Relaxed structures from a DFT study of Sb on W's site at the 1/2⟨111⟩ edge dislocation in W (Im-3m)

They can include metastable forms and reference structures, such as a clean host or a free molecule. Learned potentials proposed many of the starting structures, and made any amorphous part.

The defect in the dipole's cell (SbW608), relaxed in PBEsol with the first 429 atoms held:
609
Lattice="39.8148 0 0 0.4843 31.2347 -2.5757 0 0 7.7272" pbc="T T T"
W 0.711 15.689 -1.291
W 3.355 15.82 -1.294
W 16.659 15.759 -1.286
W 6.01 15.929 -1.294
W 14.012 15.882 -1.284
W 8.679 15.984 -1.291
W 11.351 15.967 -1.287
W 27.293 19.743 -1.307
W 29.903 19.706 -1.28
W 32.508 19.807 -1.268
W 24.691 19.888 -1.308
W 22.074 20.048 -1.298
W 35.114 19.969 -1.275
W 37.748 20.111 -1.284
W 0.592 20.234 -1.29
W 19.429 20.182 -1.291
W 3.272 20.339 -1.292
W 16.762 20.297 -1.286
W 5.967 20.417 -1.292
W 11.377 20.444 -1.288
W 14.076 20.389 -1.286
W 8.672 20.455 -1.29
W 28.317 24.322 -1.302
W 25.301 24.433 -1.316
W 34.634 24.493 -1.264
W 22.467 24.559 -1.307
W 37.432 24.606 -1.277
W 0.388 24.712 -1.285
W 19.688 24.675 -1.297
W 3.152 24.807 -1.289
W 16.925 24.777 -1.291
W 5.909 24.88 -1.291
W 8.663 24.918 -1.29
W 11.415 24.911 -1.289
W 14.168 24.861 -1.289
W 28.538 28.661 -1.29
W 31.413 28.692 -1.287
W 25.661 28.755 -1.287
W 34.294 28.822 -1.287
W 22.781 28.905 -1.29
W 19.92 29.047 -1.291
W 37.164 28.962 -1.287
W 40.011 29.091 -1.287
W 3.028 29.21 -1.289
W 17.08 29.177 -1.29
W 5.849 29.31 -1.29
W 14.257 29.289 -1.29
W 8.653 29.368 -1.291
W 11.45 29.361 -1.29
W 31.744 24.36 -1.244
W 5.374 9.097 -0.057
W 7.901 9.272 -0.063
W 26.541 22.045 -0.076
W 0.574 0.068 -0.001
W 17.627 0.074 -0.002
W 3.426 0.197 -0.001
W 14.772 0.211 -0.003
W 6.273 0.311 -0.003
W 11.928 0.324 0
W 9.102 0.365 -0.002
W 37.372 4.295 -0.003
W 0.37 4.408 -0.006
W 3.21 4.536 -0.01
W 14.991 4.553 0.006
W 6.105 4.687 -0.01
W 12.079 4.715 -0.001
W 9.093 4.819 0
W 37.193 8.722 -0.002
W 39.901 8.827 -0.008
W 2.76 8.949 -0.023
W 10.375 9.293 0.041
W 37.052 13.234 0.002
W 39.701 13.363 0
W 2.523 13.502 -0.004
W 5.157 13.643 -0.005
W 7.801 13.742 -0.004
W 13.098 13.666 0.002
W 10.452 13.753 0
W 34.318 17.644 0.003
W 36.952 17.787 0.001
W 18.472 17.949 0.001
W 39.592 17.923 -0.003
W 2.43 18.047 -0.005
W 5.097 18.148 -0.005
W 15.82 18.071 0.002
W 7.779 18.21 -0.003
W 10.468 18.217 0
W 13.151 18.166 0.002
W 29.042 21.943 -0.008
W 23.981 22.227 -0.038
W 34.084 22.199 0.041
W 36.724 22.337 0.015
W 21.334 22.366 -0.014
W 18.644 22.481 -0.005
W 39.41 22.452 0.003
W 2.308 22.552 -0.002
W 5.031 22.632 -0.004
W 15.933 22.578 -0.001
W 7.758 22.681 -0.003
W 10.486 22.687 -0.001
W 13.212 22.651 0
W 27.516 26.477 0.012
W 30.499 26.459 -0.01
W 24.566 26.638 -0.007
W 33.462 26.607 0.008
W 21.699 26.785 -0.009
W 36.336 26.751 0.008
W 18.875 26.91 -0.005
W 39.164 26.873 0.003
W 2.158 26.983 0
W 16.072 27.02 -0.002
W 4.952 27.076 -0.002
W 7.733 27.134 -0.003
W 10.508 27.145 -0.002
W 13.285 27.104 -0.001
W 33.269 30.965 0
W 36.119 31.087 -0.002
W 38.972 31.217 -0.001
W 12.895 9.13 0.063
W 31.534 22.019 0.076
W 7.845 6.914 1.249
W 36.509 2.071 1.286
W 39.346 2.193 1.285
W 2.385 2.325 1.284
W 13.895 2.44 1.286
W 5.261 2.468 1.286
W 8.141 2.579 1.282
W 11.014 2.568 1.288
W 36.365 6.465 1.286
W 39.13 6.564 1.281
W 2.091 6.674 1.271
W 4.908 6.789 1.259
W 14.248 6.765 1.31
W 11.331 6.902 1.325
W 36.219 10.936 1.29
W 38.894 11.047 1.287
W 1.731 11.175 1.279
W 4.355 11.326 1.27
W 14.775 11.3 1.302
W 6.958 11.479 1.267
W 9.565 11.543 1.288
W 12.173 11.461 1.306
W 36.124 15.464 1.291
W 38.766 15.598 1.287
W 1.592 15.734 1.284
W 14.896 15.844 1.292
W 4.239 15.86 1.281
W 12.24 15.945 1.29
W 6.899 15.955 1.283
W 9.57 15.986 1.287
W 28.16 19.714 1.275
W 30.771 19.728 1.302
W 25.556 19.831 1.266
W 33.374 19.86 1.307
W 22.949 19.998 1.275
W 35.988 20.02 1.298
W 20.313 20.139 1.283
W 38.631 20.154 1.289
W 1.483 20.271 1.284
W 17.653 20.261 1.288
W 4.169 20.369 1.283
W 6.868 20.435 1.285
W 12.278 20.431 1.289
W 14.973 20.361 1.29
W 9.574 20.457 1.287
W 29.625 24.324 1.299
W 26.275 24.381 1.25
W 32.724 24.407 1.321
W 23.402 24.52 1.266
W 35.573 24.531 1.308
W 20.612 24.637 1.277
W 38.357 24.643 1.295
W 1.309 24.746 1.289
W 17.845 24.745 1.283
W 4.072 24.835 1.286
W 15.086 24.836 1.286
W 6.828 24.898 1.285
W 9.58 24.921 1.286
W 12.332 24.899 1.287
W 26.622 28.713 1.289
W 29.496 28.659 1.29
W 32.372 28.73 1.287
W 23.739 28.855 1.287
W 35.253 28.87 1.289
W 20.871 29.001 1.285
W 38.115 29.006 1.289
W 1.141 29.131 1.288
W 18.025 29.135 1.285
W 3.97 29.246 1.286
W 6.786 29.336 1.285
W 12.383 29.343 1.285
W 15.196 29.255 1.286
W 9.586 29.374 1.285
W 3.644 8.994 2.544
W 6.228 9.16 2.504
W 8.746 9.3 2.54
W 27.375 21.99 2.507
W 24.843 22.174 2.525
W 18.579 0.028 2.575
W 1.525 0.112 2.575
W 4.377 0.238 2.574
W 15.724 0.166 2.573
W 7.218 0.338 2.571
W 12.874 0.291 2.574
W 10.042 0.362 2.574
W 35.505 4.226 2.575
W 38.308 4.331 2.572
W 1.313 4.449 2.568
W 4.167 4.583 2.566
W 7.089 4.737 2.574
W 13.058 4.661 2.581
W 10.076 4.81 2.566
W 38.098 8.755 2.572
W 0.982 8.865 2.564
W 13.754 9.07 2.625
W 11.222 9.255 2.642
W 37.936 13.276 2.577
W 0.766 13.408 2.574
W 3.401 13.55 2.571
W 13.976 13.623 2.578
W 6.037 13.683 2.571
W 11.336 13.732 2.577
W 8.685 13.758 2.573
W 32.56 17.559 2.578
W 35.196 17.692 2.578
W 37.831 17.834 2.575
W 19.353 17.905 2.576
W 0.66 17.966 2.572
W 16.705 18.033 2.577
W 3.317 18.084 2.57
W 14.043 18.138 2.578
W 5.99 18.174 2.571
W 8.675 18.219 2.573
W 11.364 18.205 2.576
W 29.852 21.943 2.608
W 32.369 22.081 2.645
W 34.953 22.248 2.605
W 22.222 22.323 2.556
W 19.544 22.444 2.569
W 37.614 22.377 2.585
W 0.498 22.487 2.577
W 16.838 22.548 2.574
W 3.215 22.581 2.572
W 14.12 22.63 2.576
W 5.939 22.653 2.572
W 8.667 22.688 2.573
W 11.395 22.68 2.575
W 28.518 26.434 2.583
W 31.505 26.505 2.575
W 25.536 26.583 2.568
W 22.649 26.739 2.566
W 34.427 26.659 2.583
W 37.282 26.793 2.581
W 19.814 26.871 2.57
W 40.102 26.911 2.577
W 3.09 27.016 2.574
W 17.005 26.986 2.572
W 5.88 27.1 2.573
W 8.658 27.144 2.573
W 11.433 27.137 2.574
W 14.212 27.08 2.574
W 34.218 31.004 2.575
W 37.07 31.13 2.574
W 3.022 6.712 3.841
W 5.87 6.835 3.829
W 5.223 11.382 3.842
W 7.826 11.514 3.846
W 26.424 19.783 3.842
W 23.821 19.945 3.847
W 27.263 24.342 3.824
W 24.346 24.479 3.839
W 21.538 24.598 3.849
W 34.625 1.996 3.863
W 37.454 2.111 3.861
W 0.48 2.236 3.86
W 3.342 2.372 3.86
W 14.856 2.39 3.862
W 6.223 2.512 3.862
W 11.973 2.532 3.86
W 9.099 2.584 3.859
W 37.286 6.497 3.86
W 0.238 6.599 3.854
W 8.96 6.919 3.85
W 12.319 6.864 3.899
W 37.113 10.971 3.865
W 39.78 11.088 3.86
W 2.609 11.222 3.852
W 13.041 11.413 3.883
W 10.437 11.53 3.874
W 34.358 15.382 3.868
W 37.005 15.508 3.865
W 39.646 15.643 3.862
W 2.473 15.778 3.858
W 15.778 15.802 3.867
W 5.124 15.897 3.857
W 13.127 15.916 3.867
W 7.788 15.974 3.86
W 10.46 15.981 3.864
W 29.031 19.7 3.86
W 31.639 19.763 3.882
W 34.242 19.916 3.879
W 21.195 20.095 3.856
W 36.866 20.067 3.87
W 18.542 20.222 3.863
W 39.518 20.195 3.863
W 2.377 20.306 3.859
W 15.868 20.331 3.865
W 5.068 20.395 3.859
W 7.77 20.447 3.861
W 13.178 20.412 3.865
W 10.476 20.453 3.863
W 30.748 24.329 3.899
W 33.686 24.453 3.89
W 36.505 24.568 3.879
W 18.767 24.71 3.857
W 39.28 24.678 3.868
W 2.231 24.778 3.863
W 16.005 24.808 3.861
W 4.99 24.859 3.861
W 7.746 24.911 3.861
W 10.498 24.919 3.862
W 13.25 24.882 3.862
W 27.58 28.676 3.862
W 30.454 28.664 3.868
W 24.7 28.804 3.863
W 33.333 28.774 3.864
W 36.209 28.917 3.865
W 21.824 28.954 3.861
W 39.063 29.049 3.864
W 18.971 29.092 3.86
W 2.086 29.171 3.863
W 16.137 29.217 3.861
W 4.91 29.28 3.861
W 13.319 29.319 3.861
W 7.72 29.356 3.861
W 10.518 29.371 3.861
W 16.676 0.12 5.149
W 5.325 0.277 5.149
W 13.822 0.253 5.149
W 8.161 0.356 5.148
W 36.438 4.259 5.149
W 39.246 4.369 5.146
W 2.259 4.491 5.142
W 5.133 4.634 5.141
W 11.078 4.768 5.137
W 39.001 8.79 5.146
W 1.873 8.905 5.135
W 4.513 9.043 5.108
W 7.064 9.223 5.073
W 1.645 13.455 5.149
W 4.278 13.598 5.146
W 6.918 13.717 5.147
W 38.711 17.879 5.149
W 1.544 18.008 5.147
W 4.206 18.118 5.146
W 6.884 18.195 5.147
W 28.222 21.951 5.107
W 25.703 22.115 5.086
W 23.107 22.277 5.124
W 20.442 22.406 5.141
W 17.742 22.515 5.148
W 4.122 22.608 5.147
W 6.848 22.669 5.148
W 29.501 26.424 5.149
W 23.604 26.691 5.143
W 20.755 26.829 5.144
W 17.939 26.949 5.147
W 6.806 27.119 5.148
W 9.583 27.148 5.149
W 15.141 27.052 5.149
W 39.438 0.025 5.15
W 2.475 0.155 5.151
W 10.984 0.347 5.151
W 14.028 4.606 5.156
W 8.095 4.783 5.159
W 12.057 9.2 5.225
W 9.556 9.3 5.156
W 36.167 13.195 5.154
W 38.819 13.319 5.152
W 14.854 13.577 5.154
W 12.218 13.703 5.154
W 9.568 13.762 5.15
W 33.439 17.599 5.154
W 36.074 17.739 5.153
W 17.589 17.992 5.153
W 14.932 18.106 5.154
W 9.572 18.221 5.15
W 12.259 18.189 5.153
W 30.696 21.97 5.212
W 33.223 22.145 5.207
W 35.836 22.293 5.172
W 38.511 22.415 5.157
W 1.403 22.52 5.151
W 15.027 22.606 5.151
W 9.577 22.69 5.15
W 12.304 22.668 5.151
W 26.515 26.529 5.15
W 32.489 26.555 5.159
W 35.384 26.706 5.16
W 38.225 26.834 5.155
W 1.223 26.947 5.152
W 4.022 27.047 5.15
W 12.358 27.123 5.15
W 32.322 30.931 5.152
W 35.168 31.045 5.15
W 38.021 31.173 5.15
W 35.567 2.032 6.438
W 38.399 2.151 6.436
W 1.431 2.28 6.436
W 15.814 2.339 6.439
W 4.301 2.42 6.437
W 12.933 2.49 6.436
W 7.182 2.55 6.436
W 10.057 2.582 6.439
W 38.208 6.53 6.435
W 1.163 6.636 6.426
W 3.961 6.749 6.413
W 6.849 6.882 6.393
W 38.005 11.008 6.439
W 0.849 11.131 6.433
W 3.483 11.273 6.424
W 6.089 11.435 6.417
W 8.694 11.537 6.429
W 35.241 15.422 6.443
W 37.886 15.553 6.44
W 13.293 6.811 6.466
W 10.273 6.922 6.451
W 13.906 11.357 6.457
W 11.304 11.501 6.455
W 19.297 15.623 -1.288
W 26.242 4.109 0.005
W 29.009 4.097 0
W 31.792 4.121 0.002
W 23.452 4.184 0.002
W 34.574 4.195 0
W 20.655 4.293 0.002
W 17.839 4.415 0.005
W 23.564 8.639 -0.005
W 26.316 8.573 0.043
W 29.024 8.553 0.013
W 31.751 8.574 0.002
W 34.476 8.634 0.003
W 20.845 8.729 0.004
W 18.152 8.838 0.004
W 15.487 8.968 0.027
W 29.021 13.02 -0.001
W 31.714 13.05 0.002
W 23.662 13.144 -0.005
W 26.342 13.066 0
W 34.39 13.125 0.003
W 21.005 13.254 -0.004
W 18.362 13.385 -0.002
W 15.73 13.529 0.002
W 26.379 17.544 -0.005
W 29.029 17.482 -0.002
W 31.68 17.527 0.002
W 23.742 17.668 -0.004
W 21.11 17.816 -0.002
W 27.611 30.894 -0.002
W 30.437 30.883 0.002
W 24.773 30.988 0.002
W 21.918 31.122 0.001
W 25.276 1.924 1.289
W 28.082 1.865 1.286
W 30.877 1.886 1.287
W 22.454 2.02 1.292
W 33.686 1.961 1.288
W 19.622 2.152 1.29
W 16.769 2.289 1.288
W 28.111 6.316 1.288
W 30.855 6.331 1.29
W 22.58 6.429 1.289
W 25.347 6.351 1.288
W 33.608 6.383 1.289
W 19.825 6.532 1.292
W 17.056 6.646 1.3
W 25.418 10.842 1.284
W 28.13 10.798 1.286
W 30.83 10.798 1.289
W 33.53 10.848 1.291
W 22.718 10.923 1.283
W 20.049 11.023 1.286
W 17.399 11.15 1.292
W 25.47 15.328 1.282
W 28.139 15.269 1.283
W 30.809 15.271 1.288
W 33.474 15.346 1.292
W 22.816 15.448 1.284
W 20.176 15.577 1.287
W 17.538 15.714 1.289
W 24.453 8.615 2.531
W 27.165 4.099 2.575
W 29.94 4.096 2.577
W 32.717 4.142 2.577
W 24.38 4.153 2.572
W 21.595 4.26 2.578
W 18.779 4.372 2.579
W 15.945 4.505 2.583
W 27.207 8.562 2.577
W 29.938 8.556 2.573
W 32.658 8.59 2.581
W 21.754 8.697 2.563
W 35.384 8.661 2.576
W 19.048 8.801 2.579
W 16.373 8.922 2.592
W 27.234 13.045 2.571
W 29.923 13.026 2.576
W 24.549 13.117 2.566
W 32.608 13.069 2.578
W 21.893 13.209 2.571
W 35.28 13.159 2.579
W 19.242 13.341 2.573
W 16.607 13.48 2.577
W 27.261 17.513 2.571
W 29.914 17.488 2.576
W 24.621 17.623 2.572
W 21.989 17.766 2.573
W 28.554 30.879 2.575
W 31.377 30.904 2.579
W 25.721 30.95 2.576
W 22.87 31.076 2.578
W 20.016 31.216 2.575
W 26.286 6.295 3.839
W 26.333 10.86 3.835
W 26.213 1.897 3.864
W 29.01 1.868 3.863
W 31.811 1.905 3.863
W 23.397 1.984 3.866
W 20.567 2.108 3.867
W 17.723 2.243 3.865
W 29.025 6.318 3.863
W 31.772 6.345 3.866
W 23.506 6.402 3.862
W 34.527 6.407 3.864
W 20.739 6.494 3.862
W 17.982 6.609 3.873
W 15.19 6.723 3.883
W 29.03 10.79 3.861
W 31.73 10.809 3.866
W 23.617 10.893 3.855
W 34.429 10.875 3.866
W 20.934 10.991 3.856
W 18.28 11.104 3.867
W 15.646 11.248 3.874
W 26.357 15.302 3.858
W 29.027 15.258 3.86
W 31.699 15.289 3.865
W 23.699 15.405 3.858
W 21.055 15.533 3.861
W 18.418 15.669 3.864
W 22.517 4.215 5.15
W 22.604 8.67 5.143
W 25.444 13.091 5.146
W 22.77 13.185 5.145
W 20.122 13.297 5.148
W 28.145 17.492 5.148
W 25.499 17.579 5.146
W 22.865 17.718 5.148
W 26.667 30.916 5.149
W 25.312 4.126 5.152
W 28.096 4.088 5.154
W 30.865 4.106 5.153
W 33.645 4.166 5.152
W 19.718 4.332 5.154
W 16.895 4.459 5.158
Sb 25.386 8.588 5.151
W 28.171 8.555 5.158
W 30.845 8.562 5.156
W 33.573 8.611 5.153
W 36.288 8.691 5.152
W 19.945 8.763 5.151
W 17.255 8.878 5.164
W 14.616 9.018 5.187
W 28.133 13.036 5.151
W 30.819 13.034 5.153
W 33.5 13.095 5.154
W 17.484 13.432 5.151
W 30.796 17.5 5.153
W 20.233 17.86 5.151
W 29.494 30.876 5.152
W 23.822 31.031 5.153
W 20.965 31.167 5.152
W 27.147 1.877 6.439
W 29.945 1.872 6.439
W 32.747 1.932 6.439
W 24.338 1.952 6.441
W 21.515 2.066 6.442
W 18.673 2.196 6.442
W 27.189 6.322 6.443
W 29.945 6.318 6.445
W 32.689 6.363 6.44
W 35.447 6.434 6.439
W 21.663 6.464 6.443
W 18.904 6.569 6.445
W 27.222 10.805 6.439
W 29.933 10.795 6.444
W 32.631 10.824 6.441
W 35.326 10.905 6.442
W 21.826 10.952 6.437
W 19.163 11.063 6.438
W 16.52 11.197 6.447
W 27.247 15.281 6.435
W 29.92 15.261 6.438
W 32.587 15.314 6.443
W 24.584 15.366 6.434
W 21.937 15.486 6.437
W 24.408 6.335 6.466
W 16.126 6.685 6.456
W 24.502 10.904 6.458

The defect in the perfect supercell (SbW215), relaxed in PBEsol with the first 40 atoms held:
216
Lattice="21.8559 0 0 10.9279 20.0759 3.8636 0 0 7.7272" pbc="T T T"
W 13.66 0 0
W 14.571 0 2.576
W 14.571 8.923 2.576
W 9.107 13.384 2.576
W 11.839 13.384 2.576
W 14.571 13.384 2.576
W 17.303 13.384 2.576
W 13.66 2.231 3.864
W 13.66 6.692 3.864
W 13.66 11.153 3.864
W 21.856 15.615 3.864
W 24.588 15.615 3.864
W 27.32 15.615 3.864
W 12.749 0 5.152
W 12.749 8.923 5.152
W 10.017 13.384 5.152
W 12.749 13.384 5.152
W 15.481 13.384 5.152
W 18.213 13.384 5.152
W 23.677 17.845 5.152
W 26.409 17.845 5.152
W 11.839 11.153 6.439
W 14.571 11.153 6.439
W 20.035 15.615 6.439
W 22.767 15.615 6.439
W 25.499 15.615 6.439
W 28.231 15.615 6.439
W 13.66 8.923 7.727
W 10.928 13.384 7.727
W 13.66 13.384 7.727
W 16.392 13.384 7.727
W 24.588 17.845 7.727
W 12.749 11.153 9.015
W 15.481 11.153 9.015
W 20.945 15.615 9.015
W 23.677 15.615 9.015
W 26.409 15.615 9.015
W 29.141 15.615 9.015
W 22.767 17.845 10.303
W 25.499 17.845 10.303
W 8.199 -0.002 0.001
W 10.93 -0.001 0.001
W 16.391 0 0.001
W 19.122 -0.001 0
W 1.804 2.179 1.317
W 4.559 2.222 1.294
W 7.297 2.222 1.295
W 10.019 2.231 1.288
W 12.751 2.229 1.289
W 15.48 2.231 1.288
W 18.212 2.231 1.288
W 20.94 2.228 1.29
W 4.558 6.701 1.291
W 7.296 6.697 1.293
W 10.02 6.69 1.287
W 12.751 6.693 1.289
W 15.479 6.693 1.288
W 20.937 6.696 1.289
W 23.658 6.74 1.312
W 6.372 0.002 2.577
W 11.84 0 2.576
W 17.302 0 2.577
W 20.033 -0.001 2.576
W 3.668 4.461 2.622
W 6.38 4.462 2.589
W 9.111 4.461 2.579
W 11.841 4.461 2.577
W 14.569 4.461 2.577
W 17.301 4.461 2.571
W 20.026 4.462 2.579
W 22.76 4.462 2.575
W 6.372 8.921 2.575
W 9.108 8.924 2.577
W 11.839 8.923 2.576
W 17.301 8.924 2.576
W 20.032 8.926 2.575
W 22.764 8.93 2.575
W 25.503 8.934 2.58
W 22.766 13.386 2.576
W 28.232 13.385 2.575
W 2.732 2.221 3.866
W 5.476 2.222 3.866
W 8.201 2.229 3.866
W 10.931 2.231 3.865
W 16.39 2.231 3.864
W 19.121 2.231 3.864
W 21.845 2.222 3.865
W 5.475 6.702 3.863
W 8.2 6.693 3.864
W 10.93 6.692 3.864
W 16.39 6.692 3.863
W 19.12 6.694 3.862
W 21.845 6.701 3.863
W 24.589 6.702 3.863
W 8.197 11.154 3.863
W 10.929 11.153 3.864
W 16.39 11.154 3.863
W 19.123 11.155 3.864
W 21.852 11.162 3.866
W 24.587 11.154 3.863
W 27.322 11.16 3.861
W 10.928 15.613 3.865
W 13.66 15.612 3.864
W 16.392 15.613 3.864
W 19.123 15.614 3.865
W 30.052 15.615 3.863
W 10.921 20.066 3.863
W 13.66 20.062 3.866
W 16.399 20.067 3.868
W 7.295 4.461 5.15
W 18.21 4.462 5.15
W 20.941 4.462 5.14
W 23.653 4.463 5.107
W 23.672 8.934 5.145
W 10.02 -0.001 5.151
W 15.481 0 5.152
W 18.212 -0.001 5.151
W 20.949 0.002 5.153
W 4.56 4.462 5.154
W 10.02 4.462 5.157
W 12.751 4.462 5.152
W 15.48 4.462 5.151
W 7.287 8.925 5.152
W 10.018 8.923 5.151
W 15.481 8.923 5.152
W 18.212 8.926 5.15
W 20.949 8.921 5.151
W 26.412 8.93 5.15
W 7.287 13.386 5.151
W 20.945 13.385 5.151
W 23.679 13.388 5.152
W 26.41 13.386 5.15
W 10.017 17.844 5.155
W 12.749 17.842 5.154
W 15.483 17.841 5.152
W 18.216 17.844 5.151
W 20.946 17.844 5.152
W 29.14 17.845 5.152
W 3.662 2.184 6.416
W 6.384 2.227 6.439
W 9.111 2.23 6.441
W 11.841 2.23 6.44
W 14.569 2.23 6.439
W 17.301 2.233 6.441
W 20.024 2.226 6.435
W 22.763 2.222 6.438
W 6.381 6.695 6.439
W 9.109 6.692 6.441
W 11.841 6.692 6.44
W 14.569 6.694 6.439
W 17.301 6.692 6.44
W 20.024 6.701 6.434
W 22.762 6.701 6.435
W 25.517 6.744 6.412
W 6.375 11.155 6.437
W 9.108 11.154 6.439
W 17.302 11.155 6.439
W 20.032 11.155 6.44
W 22.765 11.159 6.44
W 25.499 11.157 6.438
W 9.105 15.613 6.44
W 11.838 15.613 6.441
W 14.569 15.611 6.439
W 17.303 15.614 6.44
W 11.836 20.069 6.442
W 14.576 20.065 6.447
W 20.037 20.073 6.441
Sb 2.732 4.462 7.728
W 5.527 4.459 7.737
W 8.203 4.461 7.732
W 10.936 4.461 7.728
W 13.66 4.461 7.728
W 16.384 4.462 7.727
W 19.118 4.462 7.723
W 21.794 4.465 7.719
W 5.471 8.933 7.729
W 8.198 8.924 7.728
W 10.929 8.923 7.728
W 16.391 8.924 7.727
W 19.121 8.925 7.727
W 21.85 8.933 7.724
W 24.588 8.937 7.726
W 8.196 13.384 7.728
W 19.125 13.385 7.726
W 21.856 13.386 7.727
W 24.588 13.387 7.727
W 27.32 13.386 7.726
W 10.926 17.839 7.731
W 13.661 17.845 7.729
W 16.396 17.837 7.725
W 19.125 17.844 7.727
W 21.858 17.845 7.728
W 27.319 17.846 7.727
W 30.051 17.845 7.729
W 18.21 6.693 9.014
W 7.288 11.155 9.014
W 10.019 11.154 9.015
W 18.212 11.155 9.015
W 20.945 11.155 9.016
W 23.677 11.157 9.015
W 26.41 11.158 9.014
W 10.016 15.614 9.016
W 12.75 15.611 9.017
W 15.482 15.613 9.015
W 18.214 15.613 9.016
W 12.746 20.065 9.012
W 15.485 20.069 9.017
W 18.216 20.073 9.017
W 20.034 13.387 10.302
W 25.498 13.388 10.302
W 11.838 17.841 10.305
W 14.571 17.842 10.303
W 17.303 17.844 10.303
W 20.037 17.844 10.303
W 28.23 17.845 10.303
W 30.96 17.844 10.305
